Relaxed surfaces of La3Pt3Bi4 (I-43d)

Miller indices refer to the conventional cell with roughly a = 10.3 Å. A slab's termination, or an adsorbate's site, needn't be the most stable one. Unless it was free, the lattice is the bulk crystal's, which may come from another functional.

A (110) slab with O added as an adsorbate (16 Bi, 12 La, 1 O and 12 Pt atoms), relaxed in r2SCAN+rVV10 with the first 31 atoms held:
41
Lattice="8.8091 0 0 -2.9364 8.3053 0 0 0 30.0253" pbc="T T F"
Bi 5.345 3.629 6.821
Bi 0.987 1.409 7.511
Pt -0.913 3.456 7.729
La 2.071 4.582 7.698
Pt 3.529 2.121 8.353
La -2.206 6.346 8.532
Bi 0.981 7.622 8.723
La 6.601 1.472 9.35
Pt 3.564 6.688 9.413
Bi 4.534 4.116 10.112
Bi 0.047 4.143 10.255
Pt -0.672 6.778 10.977
La 2.26 1.561 11.056
Bi 5.457 7.618 11.421
Pt -0.701 2.062 11.989
La 2.244 6.244 11.958
Bi 5.405 1.402 12.562
Pt 3.722 3.614 12.907
La 6.652 4.688 12.873
Bi 1.017 3.506 13.766
Bi -0.452 7.658 13.759
Pt 2.254 7.767 14.618
La 8.12 0.535 14.652
Bi 3.936 5.554 14.963
Pt -2.169 6.215 15.536
La 3.712 2.092 15.567
Bi 6.925 3.465 16.104
Pt 0.796 2.626 16.548
La 0.792 5.713 16.47
Bi -1.422 8.296 17.27
Bi 3.065 8.268 17.413
Pt 4.918 2.368 18.212
La 5.36 5.414 18.458
Bi 2.37 3.476 18.741
La 7.906 2.446 19.215
Pt 2.332 6.353 19.204
O 6.197 3.727 19.605
Pt -2.02 7.482 19.846
La 3.643 0.495 19.874
Bi -0.059 5.587 20.295
Bi 4.222 7.774 20.729

A (110) slab (16 Bi, 12 La and 12 Pt atoms), relaxed in r2SCAN+rVV10 with the first 31 atoms held:
40
Lattice="8.8091 0 0 -2.9364 8.3053 0 0 0 30.0253" pbc="T T F"
Bi 5.345 3.629 6.821
Bi 0.987 1.409 7.511
Pt -0.913 3.456 7.729
La 2.071 4.582 7.698
Pt 3.529 2.121 8.353
La -2.206 6.346 8.532
Bi 0.981 7.622 8.723
La 6.601 1.472 9.35
Pt 3.564 6.688 9.413
Bi 4.534 4.116 10.112
Bi 0.047 4.143 10.255
Pt -0.672 6.778 10.977
La 2.26 1.561 11.056
Bi 5.457 7.618 11.421
Pt -0.701 2.062 11.989
La 2.244 6.244 11.958
Bi 5.405 1.402 12.562
Pt 3.722 3.614 12.907
La 6.652 4.688 12.873
Bi 1.017 3.506 13.766
Bi -0.452 7.658 13.759
Pt 2.254 7.767 14.618
La 8.12 0.535 14.652
Bi 3.936 5.554 14.963
Pt -2.169 6.215 15.536
La 3.712 2.092 15.567
Bi 6.925 3.465 16.104
Pt 0.796 2.626 16.548
La 0.792 5.713 16.47
Bi -1.422 8.296 17.27
Bi 3.065 8.268 17.413
Pt 5.033 2.537 18.114
La 5.137 5.627 18.18
Bi 2.451 3.469 18.805
La -0.739 2.193 18.995
Pt 2.069 6.275 19.174
La 3.542 0.425 19.829
Pt -2.376 7.608 19.799
Bi -0.473 5.559 20.02
Bi 3.883 7.779 20.71

A (110) slab with OH added as an adsorbate (16 Bi, 1 H, 12 La, 1 O and 12 Pt atoms), relaxed in r2SCAN+rVV10 with the first 31 atoms held:
42
Lattice="8.8091 0 0 -2.9364 8.3053 0 0 0 30.0253" pbc="T T F"
Bi 5.345 3.629 6.821
Bi 0.987 1.409 7.511
Pt -0.913 3.456 7.729
La 2.071 4.582 7.698
Pt 3.529 2.121 8.353
La -2.206 6.346 8.532
Bi 0.981 7.622 8.723
La 6.601 1.472 9.35
Pt 3.564 6.688 9.413
Bi 4.534 4.116 10.112
Bi 0.047 4.143 10.255
Pt -0.672 6.778 10.977
La 2.26 1.561 11.056
Bi 5.457 7.618 11.421
Pt -0.701 2.062 11.989
La 2.244 6.244 11.958
Bi 5.405 1.402 12.562
Pt 3.722 3.614 12.907
La 6.652 4.688 12.873
Bi 1.017 3.506 13.766
Bi -0.452 7.658 13.759
Pt 2.254 7.767 14.618
La 8.12 0.535 14.652
Bi 3.936 5.554 14.963
Pt -2.169 6.215 15.536
La 3.712 2.092 15.567
Bi 6.925 3.465 16.104
Pt 0.796 2.626 16.548
La 0.792 5.713 16.47
Bi -1.422 8.296 17.27
Bi 3.065 8.268 17.413
Pt 5.098 2.488 18.117
La 5.155 5.638 18.147
Bi 2.571 3.634 18.597
Pt 1.914 6.363 19.192
La -0.381 2.259 19.263
Pt -2.528 7.547 19.783
La 3.319 0.65 19.942
Bi -0.536 5.645 20.074
Bi 3.723 7.913 20.605
O 1.297 1.574 20.97
H 0.906 1.063 21.692

A (110) slab with OH added as an adsorbate (16 Bi, 1 H, 12 La, 1 O and 12 Pt atoms), relaxed in r2SCAN+rVV10 with the first 31 atoms held:
42
Lattice="8.8091 0 0 -2.9364 8.3053 0 0 0 30.0253" pbc="T T F"
Bi 5.345 3.629 6.821
Bi 0.987 1.409 7.511
Pt -0.913 3.456 7.729
La 2.071 4.582 7.698
Pt 3.529 2.121 8.353
La -2.206 6.346 8.532
Bi 0.981 7.622 8.723
La 6.601 1.472 9.35
Pt 3.564 6.688 9.413
Bi 4.534 4.116 10.112
Bi 0.047 4.143 10.255
Pt -0.672 6.778 10.977
La 2.26 1.561 11.056
Bi 5.457 7.618 11.421
Pt -0.701 2.062 11.989
La 2.244 6.244 11.958
Bi 5.405 1.402 12.562
Pt 3.722 3.614 12.907
La 6.652 4.688 12.873
Bi 1.017 3.506 13.766
Bi -0.452 7.658 13.759
Pt 2.254 7.767 14.618
La 8.12 0.535 14.652
Bi 3.936 5.554 14.963
Pt -2.169 6.215 15.536
La 3.712 2.092 15.567
Bi 6.925 3.465 16.104
Pt 0.796 2.626 16.548
La 0.792 5.713 16.47
Bi -1.422 8.296 17.27
Bi 3.065 8.268 17.413
Pt 5.027 2.556 18.107
La 5.161 5.595 18.158
Bi 2.423 3.434 18.78
La -0.755 2.179 18.996
Pt 2.192 6.231 19.176
Pt -2.304 7.51 19.763
Bi -0.373 5.527 20.003
La 3.563 0.506 20.164
Bi 3.982 7.715 20.7
O 3.558 1.14 22.165
H 3.559 1.39 23.09

A (110) slab with C added as an adsorbate (16 Bi, 1 C, 12 La and 12 Pt atoms), relaxed in r2SCAN with the first 21 atoms held:
41
Lattice="8.858 0 0 -2.9527 8.3514 0 0 0 30.105" pbc="T T F"
Bi 6.078 0.028 6.849
Bi 2.481 3.502 7.494
Pt 5.035 2.375 7.744
La 5.12 5.58 7.733
Pt 2.313 6.135 8.36
La -0.631 2.132 8.554
Bi -0.483 5.579 8.738
La 3.618 0.483 9.378
Pt -2.227 7.705 9.443
Bi 3.868 7.759 10.127
Bi 5.389 3.506 10.281
Pt -0.726 3.725 10.992
La 2.198 4.759 11.078
Bi 0.969 1.473 11.438
Pt 3.665 2.115 12.024
La -2.213 6.305 11.986
Bi 1 7.688 12.606
La 6.644 1.615 12.91
Pt 3.65 6.829 12.953
Bi 0.019 4.228 13.801
Bi 4.448 4.228 13.804
La 2.207 1.607 14.679
Pt -0.757 6.827 14.707
Bi 5.44 7.687 14.993
Pt 8.049 2.114 15.643
La 2.23 6.365 15.593
Bi 5.352 1.471 16.243
Pt 3.696 3.725 16.539
La 6.612 4.737 16.506
Bi 1.014 3.585 17.247
Bi -0.598 7.734 17.536
La 8.009 0.417 18.217
Pt 2.148 7.66 18.196
Bi 3.955 5.557 18.763
La 3.561 2.134 19.168
Pt -2.091 6.01 19.271
C 1.385 3.297 19.5
La 0.732 5.621 20.04
Bi 6.658 3.473 20.315
Pt 0.204 2.12 20.37
Bi -1.638 8.138 21.023

A (110) slab with C added as an adsorbate (16 Bi, 1 C, 12 La and 12 Pt atoms), relaxed in r2SCAN with the first 21 atoms held:
41
Lattice="8.858 0 0 -2.9527 8.3514 0 0 0 30.105" pbc="T T F"
Bi 6.078 0.028 6.849
Bi 2.481 3.502 7.494
Pt 5.035 2.375 7.744
La 5.12 5.58 7.733
Pt 2.313 6.135 8.36
La -0.631 2.132 8.554
Bi -0.483 5.579 8.738
La 3.618 0.483 9.378
Pt -2.227 7.705 9.443
Bi 3.868 7.759 10.127
Bi 5.389 3.506 10.281
Pt -0.726 3.725 10.992
La 2.198 4.759 11.078
Bi 0.969 1.473 11.438
Pt 3.665 2.115 12.024
La -2.213 6.305 11.986
Bi 1 7.688 12.606
La 6.644 1.615 12.91
Pt 3.65 6.829 12.953
Bi 0.019 4.228 13.801
Bi 4.448 4.228 13.804
Pt -0.812 6.816 14.636
La 2.197 1.613 14.698
Bi 5.404 7.696 15.027
Pt 8.045 2.125 15.586
La 2.221 6.33 15.605
Bi 5.351 1.425 16.225
Pt 3.642 3.732 16.522
La 6.59 4.704 16.529
Bi 0.937 3.541 17.344
Bi -0.732 7.678 17.484
La 7.926 0.577 18.3
Pt 2.267 7.839 18.361
Bi 3.854 5.601 18.774
La 3.709 2.23 19.153
Pt 6.559 6.213 19.263
C 0.597 8.116 19.504
Pt 0.562 2.441 19.89
La 0.651 5.648 19.98
Bi 6.83 3.576 20.121
Bi 1.605 0.018 20.826

A (110) slab with C added as an adsorbate (16 Bi, 1 C, 12 La and 12 Pt atoms), relaxed in r2SCAN with the first 21 atoms held:
41
Lattice="8.858 0 0 -2.9527 8.3514 0 0 0 30.105" pbc="T T F"
Bi 6.078 0.028 6.849
Bi 2.481 3.502 7.494
Pt 5.035 2.375 7.744
La 5.12 5.58 7.733
Pt 2.313 6.135 8.36
La -0.631 2.132 8.554
Bi -0.483 5.579 8.738
La 3.618 0.483 9.378
Pt -2.227 7.705 9.443
Bi 3.868 7.759 10.127
Bi 5.389 3.506 10.281
Pt -0.726 3.725 10.992
La 2.198 4.759 11.078
Bi 0.969 1.473 11.438
Pt 3.665 2.115 12.024
La -2.213 6.305 11.986
Bi 1 7.688 12.606
La 6.644 1.615 12.91
Pt 3.65 6.829 12.953
Bi 0.019 4.228 13.801
Bi 4.448 4.228 13.804
La 2.178 1.607 14.687
Pt -0.753 6.855 14.722
Bi 5.42 7.685 14.955
Pt 8.031 2.105 15.522
La 2.231 6.289 15.643
Bi 5.395 1.547 16.318
Pt 3.624 3.728 16.548
La 6.609 4.776 16.492
Bi 0.894 3.448 17.316
Bi -0.429 7.667 17.558
La 8.152 0.359 18.147
Pt 2.208 7.744 18.462
C 5.871 1.356 18.67
Bi 3.9 5.545 18.824
La 3.575 2.201 19.197
Pt 6.773 5.893 19.243
Pt 0.566 2.233 19.895
La 0.673 5.449 19.88
Bi 6.78 3.134 20.059
Bi -1.387 8.183 20.796

A (211) slab with C added as an adsorbate (24 Bi, 1 C, 18 La and 18 Pt atoms), relaxed in r2SCAN with the first 30 atoms held:
61
Lattice="8.858 0 0 0 14.465 0 0 0 27.3009" pbc="T T F"
Bi 5.231 8.505 6.456
Bi 0.802 13.193 6.456
La 2.129 10.041 6.931
La 6.558 11.656 6.931
Pt 7.753 9.069 7.446
Pt 3.324 12.629 7.446
La 8.19 1.814 7.537
La 3.761 5.419 7.537
Pt 5.313 2.792 8.053
Pt 0.884 4.441 8.053
Bi 0.911 7.245 8.349
Bi 5.34 14.453 8.349
Bi 2.534 2.295 8.577
Bi 6.963 4.938 8.577
Pt 3.566 8.153 8.788
Pt 7.995 13.544 8.788
Bi 4.432 10.824 9.38
Bi 0.003 10.874 9.38
La 6.577 8.153 9.916
La 2.148 13.545 9.916
Bi 8.363 1.212 10.746
Bi 3.934 6.021 10.746
La 5.167 2.712 10.923
La 0.738 4.52 10.923
Pt 2.214 1.808 11.445
Pt 6.643 5.424 11.445
La 2.214 9.041 11.445
La 6.643 12.657 11.445
Pt 8.12 9.945 11.967
Pt 3.691 11.753 11.967
Bi 8.362 7.232 12.825
Bi 3.918 14.458 12.832
Bi 5.405 9.634 12.853
Bi 0.965 12.06 12.862
Pt 6.616 0.962 12.981
Pt 2.187 6.322 12.958
Bi 3.016 3.712 13.442
Bi 7.348 3.593 13.643
La 0.724 0.877 14.082
La 5.239 6.357 14.078
Bi 2.499 8.409 14.787
Bi 6.893 13.266 14.776
La 8.017 9.93 15.101
La 3.597 11.684 15.064
La 4.963 1.76 15.615
La 0.741 5.335 15.614
C 2.707 3.424 15.727
Pt 0.724 12.603 15.723
Pt 5.167 9.009 15.773
Pt 6.573 4.556 16.213
Pt 1.608 2.091 16.559
Pt 0.62 8.096 16.814
Pt 5.044 13.494 16.833
Bi 3.966 4.748 17.183
Bi 6.843 7.213 17.303
Bi 7.969 2.571 17.473
Bi 2.429 14.095 17.506
La 3.45 8.3 17.93
La 7.898 13.455 17.912
Bi 1.066 10.816 17.969
Bi 5.603 10.824 17.957

A (211) slab with C added as an adsorbate (24 Bi, 1 C, 18 La and 18 Pt atoms), relaxed in r2SCAN with the first 30 atoms held:
61
Lattice="8.858 0 0 0 14.465 0 0 0 27.3009" pbc="T T F"
Bi 5.231 8.505 6.456
Bi 0.802 13.193 6.456
La 2.129 10.041 6.931
La 6.558 11.656 6.931
Pt 7.753 9.069 7.446
Pt 3.324 12.629 7.446
La 8.19 1.814 7.537
La 3.761 5.419 7.537
Pt 5.313 2.792 8.053
Pt 0.884 4.441 8.053
Bi 0.911 7.245 8.349
Bi 5.34 14.453 8.349
Bi 2.534 2.295 8.577
Bi 6.963 4.938 8.577
Pt 3.566 8.153 8.788
Pt 7.995 13.544 8.788
Bi 4.432 10.824 9.38
Bi 0.003 10.874 9.38
La 6.577 8.153 9.916
La 2.148 13.545 9.916
Bi 8.363 1.212 10.746
Bi 3.934 6.021 10.746
La 5.167 2.712 10.923
La 0.738 4.52 10.923
Pt 2.214 1.808 11.445
Pt 6.643 5.424 11.445
La 2.214 9.041 11.445
La 6.643 12.657 11.445
Pt 8.12 9.945 11.967
Pt 3.691 11.753 11.967
Bi 8.358 7.23 12.784
Bi 3.936 14.461 12.808
Bi 5.393 9.635 12.861
Bi 0.975 12.066 12.902
Pt 6.617 0.929 12.952
Pt 2.2 6.371 12.952
Bi 7.341 3.565 13.609
Bi 2.906 3.655 13.592
La 0.772 0.906 14.094
La 5.193 6.338 14.067
Bi 6.936 13.239 14.785
Bi 2.646 8.425 14.944
La 8.111 9.864 14.992
La 3.705 11.837 15.096
La 5.044 1.816 15.544
La 0.602 5.454 15.526
Pt 5.25 9.189 15.772
Pt 0.837 12.612 15.805
Pt 2.075 2.645 16.178
Pt 6.261 4.669 16.185
C 2.423 6.784 16.745
Bi 8.203 2.677 16.964
Pt 5.112 13.505 16.958
Bi 3.628 4.804 17.211
Pt 0.875 8.147 17.155
Bi 2.517 0.027 17.281
Bi 6.998 7.27 17.262
La 8.053 13.858 17.777
Bi 6.003 10.942 17.901
Bi 0.402 10.737 18.003
La 3.914 8.145 18.112

A (211) slab (24 Bi, 18 La and 18 Pt atoms), relaxed in r2SCAN with the first 30 atoms held:
60
Lattice="8.858 0 0 0 14.465 0 0 0 27.3009" pbc="T T F"
Bi 5.231 8.505 6.456
Bi 0.802 13.193 6.456
La 2.129 10.041 6.931
La 6.558 11.656 6.931
Pt 7.753 9.069 7.446
Pt 3.324 12.629 7.446
La 8.19 1.814 7.537
La 3.761 5.419 7.537
Pt 5.313 2.792 8.053
Pt 0.884 4.441 8.053
Bi 0.911 7.245 8.349
Bi 5.34 14.453 8.349
Bi 2.534 2.295 8.577
Bi 6.963 4.938 8.577
Pt 3.566 8.153 8.788
Pt 7.995 13.544 8.788
Bi 4.432 10.824 9.38
Bi 0.003 10.874 9.38
La 6.577 8.153 9.916
La 2.148 13.545 9.916
Bi 8.363 1.212 10.746
Bi 3.934 6.021 10.746
La 5.167 2.712 10.923
La 0.738 4.52 10.923
Pt 2.214 1.808 11.445
Pt 6.643 5.424 11.445
La 2.214 9.041 11.445
La 6.643 12.657 11.445
Pt 8.12 9.945 11.967
Pt 3.691 11.753 11.967
Bi 8.357 7.238 12.815
Bi 3.93 14.46 12.813
Bi 5.388 9.623 12.853
Bi 0.959 12.073 12.854
Pt 6.631 0.945 12.968
Pt 2.205 6.29 12.971
Bi 2.957 3.629 13.584
Bi 7.391 3.604 13.587
La 0.763 0.94 14.074
La 5.19 6.292 14.076
Bi 2.485 8.432 14.779
Bi 6.912 13.267 14.776
La 8.022 9.959 15.085
La 3.596 11.74 15.084
La 5.095 1.804 15.563
La 0.67 5.432 15.561
Pt 5.171 8.985 15.738
Pt 0.743 12.71 15.737
Pt 2.118 2.782 16.194
Pt 6.531 4.437 16.196
Pt 0.576 8.133 16.823
Pt 5.009 13.562 16.825
Bi 8.396 2.538 17.154
Bi 3.962 4.689 17.168
Bi 2.393 0.003 17.306
Bi 6.818 7.227 17.307
La 3.485 8.288 17.905
Bi 5.636 10.841 17.891
Bi 1.203 10.866 17.889
La 7.914 13.425 17.9

A (110) slab with OH added as an adsorbate (16 Bi, 1 H, 12 La, 1 O and 12 Pt atoms), relaxed in r2SCAN with the first 21 atoms held:
42
Lattice="8.858 0 0 -2.9527 8.3514 0 0 0 30.105" pbc="T T F"
Bi 6.078 0.028 6.849
Bi 2.481 3.502 7.494
Pt 5.035 2.375 7.744
La 5.12 5.58 7.733
Pt 2.313 6.135 8.36
La -0.631 2.132 8.554
Bi -0.483 5.579 8.738
La 3.618 0.483 9.378
Pt -2.227 7.705 9.443
Bi 3.868 7.759 10.127
Bi 5.389 3.506 10.281
Pt -0.726 3.725 10.992
La 2.198 4.759 11.078
Bi 0.969 1.473 11.438
Pt 3.665 2.115 12.024
La -2.213 6.305 11.986
Bi 1 7.688 12.606
La 6.644 1.615 12.91
Pt 3.65 6.829 12.953
Bi 0.019 4.228 13.801
Bi 4.448 4.228 13.804
Pt -0.805 6.819 14.638
La 2.222 1.62 14.691
Bi 5.424 7.703 14.974
Pt 8.05 2.119 15.555
La 2.211 6.324 15.61
Bi 5.343 1.517 16.291
La 6.643 4.761 16.514
Pt 3.656 3.734 16.595
Bi 0.952 3.463 17.312
Bi -0.52 7.75 17.546
La 8.065 0.486 18.176
Pt 2.171 7.706 18.184
Bi 4.068 5.716 18.652
Pt -1.987 6.001 19.277
La 3.683 2.501 19.379
Pt 0.545 2.201 19.864
La 0.95 5.423 19.984
Bi 6.964 3.464 20.186
Bi -1.172 8.264 20.676
O 2.489 3.857 21.056
H 2.102 3.296 21.741

A (110) slab with OH added as an adsorbate (16 Bi, 1 H, 12 La, 1 O and 12 Pt atoms), relaxed in r2SCAN with the first 21 atoms held:
42
Lattice="8.858 0 0 -2.9527 8.3514 0 0 0 30.105" pbc="T T F"
Bi 6.078 0.028 6.849
Bi 2.481 3.502 7.494
Pt 5.035 2.375 7.744
La 5.12 5.58 7.733
Pt 2.313 6.135 8.36
La -0.631 2.132 8.554
Bi -0.483 5.579 8.738
La 3.618 0.483 9.378
Pt -2.227 7.705 9.443
Bi 3.868 7.759 10.127
Bi 5.389 3.506 10.281
Pt -0.726 3.725 10.992
La 2.198 4.759 11.078
Bi 0.969 1.473 11.438
Pt 3.665 2.115 12.024
La -2.213 6.305 11.986
Bi 1 7.688 12.606
La 6.644 1.615 12.91
Pt 3.65 6.829 12.953
Bi 0.019 4.228 13.801
Bi 4.448 4.228 13.804
La 2.21 1.599 14.693
Pt -0.793 6.812 14.656
Bi 5.428 7.683 15.001
Pt 8.075 2.117 15.568
La 2.223 6.323 15.611
Bi 5.371 1.482 16.144
Pt 3.675 3.721 16.603
La 6.625 4.762 16.564
Bi 0.945 3.551 17.299
Bi -0.547 7.721 17.526
La 8.004 0.509 18.192
Pt 2.233 7.723 18.154
Bi 3.904 5.547 18.849
La 3.776 2.118 19.039
Pt 6.623 6.258 19.275
Pt 0.469 2.449 19.802
Bi 6.819 3.602 20.108
La 0.745 5.633 20.251
Bi 1.529 0.138 20.744
O 1.335 5.866 22.253
H 1.547 5.981 23.179

A (211) slab with OH added as an adsorbate (24 Bi, 1 H, 18 La, 1 O and 18 Pt atoms), relaxed in r2SCAN with the first 30 atoms held:
62
Lattice="8.858 0 0 0 14.465 0 0 0 27.3009" pbc="T T F"
La 3.486 8.261 6.896
Bi 5.621 10.834 6.896
Bi 1.192 10.864 6.896
La 7.915 13.437 6.896
Bi 2.388 0.007 7.512
Bi 6.817 7.225 7.512
Bi 8.407 2.537 7.677
Bi 3.978 4.695 7.677
Pt 0.577 8.141 7.964
Pt 5.006 13.557 7.964
Pt 2.124 2.786 8.653
Pt 6.553 4.447 8.653
Pt 5.164 9.002 9.062
Pt 0.735 12.696 9.062
La 5.113 1.795 9.237
La 0.684 5.438 9.237
La 8.023 9.958 9.714
La 3.594 11.739 9.714
Bi 2.476 8.467 10.008
Bi 6.905 13.231 10.008
La 0.738 0.904 10.746
La 5.167 6.328 10.746
Bi 2.961 3.616 11.268
Bi 7.39 3.616 11.268
Pt 6.643 0.904 11.79
Pt 2.214 6.328 11.79
Bi 3.934 0 11.956
Bi 8.363 7.233 11.956
Bi 5.411 9.637 11.967
Bi 0.982 12.061 11.967
Pt 8.129 9.921 12.782
Pt 3.734 11.748 12.783
Pt 2.251 1.768 13.442
Pt 6.657 5.43 13.4
La 2.217 9.043 13.395
La 6.635 12.688 13.445
La 5.205 2.72 13.881
La 0.736 4.487 13.874
Bi 8.369 1.196 14.049
Bi 3.911 6.034 14.035
La 2.226 13.499 14.791
La 6.553 8.159 14.856
Bi 8.813 10.874 15.33
Bi 4.528 10.783 15.539
Pt 3.53 8.156 16.058
Bi 6.93 5.029 16.236
Pt 8.292 13.606 16.233
Bi 2.552 2.375 16.28
Bi 0.906 7.326 16.434
Bi 5.543 14.461 16.379
Pt 5.272 2.831 16.738
Pt 0.881 4.532 16.741
La 8.087 2.026 17.256
La 3.746 5.502 17.286
Pt 7.701 9.022 17.329
Pt 3.512 12.649 17.284
La 1.894 10.353 17.887
La 6.937 11.722 18.021
Bi 1.531 14.294 18.082
Bi 5.154 8.738 18.307
O 0.128 11.334 19.269
H 0.443 12.025 19.866

A (211) slab with OH added as an adsorbate (24 Bi, 1 H, 18 La, 1 O and 18 Pt atoms), relaxed in r2SCAN with the first 30 atoms held:
62
Lattice="8.858 0 0 0 14.465 0 0 0 27.3009" pbc="T T F"
Bi 5.231 8.505 6.456
Bi 0.802 13.193 6.456
La 2.129 10.041 6.931
La 6.558 11.656 6.931
Pt 7.753 9.069 7.446
Pt 3.324 12.629 7.446
La 8.19 1.814 7.537
La 3.761 5.419 7.537
Pt 5.313 2.792 8.053
Pt 0.884 4.441 8.053
Bi 0.911 7.245 8.349
Bi 5.34 14.453 8.349
Bi 2.534 2.295 8.577
Bi 6.963 4.938 8.577
Pt 3.566 8.153 8.788
Pt 7.995 13.544 8.788
Bi 4.432 10.824 9.38
Bi 0.003 10.874 9.38
La 6.577 8.153 9.916
La 2.148 13.545 9.916
Bi 8.363 1.212 10.746
Bi 3.934 6.021 10.746
La 5.167 2.712 10.923
La 0.738 4.52 10.923
Pt 2.214 1.808 11.445
Pt 6.643 5.424 11.445
La 2.214 9.041 11.445
La 6.643 12.657 11.445
Pt 8.12 9.945 11.967
Pt 3.691 11.753 11.967
Bi 8.375 7.225 12.775
Bi 3.931 14.453 12.813
Bi 5.377 9.644 12.864
Bi 0.966 12.082 12.885
Pt 6.626 0.922 12.962
Pt 2.209 6.315 12.975
Bi 2.962 3.635 13.625
Bi 7.386 3.601 13.575
La 5.204 6.348 14.045
La 0.764 0.914 14.073
Bi 6.922 13.216 14.811
Bi 2.549 8.47 14.856
La 8.07 9.864 14.979
La 3.627 11.769 15.084
La 5.118 1.744 15.549
La 0.676 5.495 15.556
Pt 0.794 12.656 15.771
Pt 5.16 9.136 15.861
Pt 6.486 4.585 16.119
Pt 2.046 2.601 16.159
Pt 0.666 8.224 16.881
Pt 5.085 13.485 16.944
Bi 3.891 4.544 17.032
Bi 8.306 2.7 17.1
Bi 6.877 7.181 17.215
Bi 2.498 14.449 17.299
Bi 6 10.946 17.812
La 8.063 13.917 17.826
Bi 0.327 10.844 18.016
La 3.485 7.912 18.08
O 3.508 8.802 19.989
H 3.49 9.35 20.775

A (110) slab with CO added as an adsorbate (16 Bi, 1 C, 12 La, 1 O and 12 Pt atoms), relaxed in r2SCAN with the first 21 atoms held:
42
Lattice="8.858 0 0 -2.9527 8.3514 0 0 0 30.105" pbc="T T F"
Bi 6.078 0.028 6.849
Bi 2.481 3.502 7.494
Pt 5.035 2.375 7.744
La 5.12 5.58 7.733
Pt 2.313 6.135 8.36
La -0.631 2.132 8.554
Bi -0.483 5.579 8.738
La 3.618 0.483 9.378
Pt -2.227 7.705 9.443
Bi 3.868 7.759 10.127
Bi 5.389 3.506 10.281
Pt -0.726 3.725 10.992
La 2.198 4.759 11.078
Bi 0.969 1.473 11.438
Pt 3.665 2.115 12.024
La -2.213 6.305 11.986
Bi 1 7.688 12.606
La 6.644 1.615 12.91
Pt 3.65 6.829 12.953
Bi 0.019 4.228 13.801
Bi 4.448 4.228 13.804
Pt -0.787 6.841 14.645
La 2.216 1.628 14.725
Bi 5.417 7.7 14.999
Pt -0.692 2.153 15.623
La 2.201 6.24 15.615
Bi 5.433 1.446 16.137
La 6.644 4.74 16.479
Pt 3.718 3.669 16.6
Bi 0.98 3.457 17.52
Bi -0.534 7.748 17.475
Pt 2.266 7.725 18.104
La 8.087 0.491 18.241
Bi 3.963 5.56 18.813
La 3.86 2.118 19.081
Pt -2.123 6.015 19.161
La 0.769 5.723 19.948
Bi 7.024 3.396 19.957
Pt 0.96 2.523 20.25
Bi -1.36 8.251 20.659
C 1.456 3.592 21.679
O 1.602 4.481 22.431

A (211) slab with CO added as an adsorbate (24 Bi, 1 C, 18 La, 1 O and 18 Pt atoms), relaxed in r2SCAN with the first 30 atoms held:
62
Lattice="8.858 0 0 0 14.465 0 0 0 27.3009" pbc="T T F"
La 3.486 8.261 6.896
Bi 5.621 10.834 6.896
Bi 1.192 10.864 6.896
La 7.915 13.437 6.896
Bi 2.388 0.007 7.512
Bi 6.817 7.225 7.512
Bi 8.407 2.537 7.677
Bi 3.978 4.695 7.677
Pt 0.577 8.141 7.964
Pt 5.006 13.557 7.964
Pt 2.124 2.786 8.653
Pt 6.553 4.447 8.653
Pt 5.164 9.002 9.062
Pt 0.735 12.696 9.062
La 5.113 1.795 9.237
La 0.684 5.438 9.237
La 8.023 9.958 9.714
La 3.594 11.739 9.714
Bi 2.476 8.467 10.008
Bi 6.905 13.231 10.008
La 0.738 0.904 10.746
La 5.167 6.328 10.746
Bi 2.961 3.616 11.268
Bi 7.39 3.616 11.268
Pt 6.643 0.904 11.79
Pt 2.214 6.328 11.79
Bi 3.934 0 11.956
Bi 8.363 7.233 11.956
Bi 5.411 9.637 11.967
Bi 0.982 12.061 11.967
Pt 3.729 11.764 12.767
Pt 8.126 9.933 12.854
Pt 2.239 1.773 13.448
Pt 6.67 5.445 13.376
La 2.17 9.044 13.405
La 6.673 12.674 13.427
La 5.181 2.746 13.85
La 0.745 4.502 13.881
Bi 3.956 6.058 14.024
Bi 8.345 1.209 14.073
La 2.183 13.496 14.78
La 6.695 8.165 14.96
Bi 4.525 10.774 15.389
Bi 8.846 10.928 15.473
Pt 3.578 8.171 16.031
Bi 5.49 0.101 16.194
Bi 6.931 5.017 16.212
Bi 2.518 2.358 16.294
Pt 8.215 13.64 16.281
Bi 0.89 7.28 16.412
Pt 5.233 2.88 16.732
Pt 0.863 4.505 16.736
Pt 3.53 12.65 17.22
La 8.055 2.026 17.3
La 3.749 5.516 17.293
Pt 8.093 9.295 17.706
La 2.251 10.126 17.828
La 6.461 11.857 17.861
Bi 1.496 14.234 18.095
Bi 5.361 8.554 18.237
C 8.333 10.228 19.326
O 7.879 11.104 20.007

A (211) slab with CO added as an adsorbate (24 Bi, 1 C, 18 La, 1 O and 18 Pt atoms), relaxed in r2SCAN with the first 30 atoms held:
62
Lattice="8.858 0 0 0 14.465 0 0 0 27.3009" pbc="T T F"
La 3.486 8.261 6.896
Bi 5.621 10.834 6.896
Bi 1.192 10.864 6.896
La 7.915 13.437 6.896
Bi 2.388 0.007 7.512
Bi 6.817 7.225 7.512
Bi 8.407 2.537 7.677
Bi 3.978 4.695 7.677
Pt 0.577 8.141 7.964
Pt 5.006 13.557 7.964
Pt 2.124 2.786 8.653
Pt 6.553 4.447 8.653
Pt 5.164 9.002 9.062
Pt 0.735 12.696 9.062
La 5.113 1.795 9.237
La 0.684 5.438 9.237
La 8.023 9.958 9.714
La 3.594 11.739 9.714
Bi 2.476 8.467 10.008
Bi 6.905 13.231 10.008
La 0.738 0.904 10.746
La 5.167 6.328 10.746
Bi 2.961 3.616 11.268
Bi 7.39 3.616 11.268
Pt 6.643 0.904 11.79
Pt 2.214 6.328 11.79
Bi 3.934 0 11.956
Bi 8.363 7.233 11.956
Bi 5.411 9.637 11.967
Bi 0.982 12.061 11.967
Pt 3.729 11.769 12.76
Pt 8.128 9.94 12.873
Pt 6.669 5.441 13.374
La 2.154 9.048 13.404
La 6.687 12.668 13.432
Pt 2.246 1.771 13.454
La 5.186 2.749 13.85
La 0.743 4.5 13.879
Bi 3.949 6.058 14.017
Bi 8.348 1.206 14.072
La 2.156 13.484 14.776
La 6.69 8.159 14.965
Bi 4.518 10.781 15.356
Bi 8.821 10.871 15.538
Pt 3.563 8.178 16.002
Bi 5.522 0.118 16.195
Bi 6.944 5.023 16.212
Bi 2.53 2.374 16.288
Pt 8.223 13.615 16.303
Bi 0.875 7.325 16.429
Pt 5.241 2.892 16.734
Pt 0.887 4.539 16.729
Pt 3.577 12.693 17.193
La 8.079 2.039 17.289
La 3.759 5.533 17.286
La 2.311 10.179 17.845
La 6.469 11.821 17.816
Pt 8.054 9.323 17.881
Bi 1.518 14.235 18.095
Bi 5.338 8.571 18.21
C 0.069 9.529 19.491
O 0.868 9.674 20.345
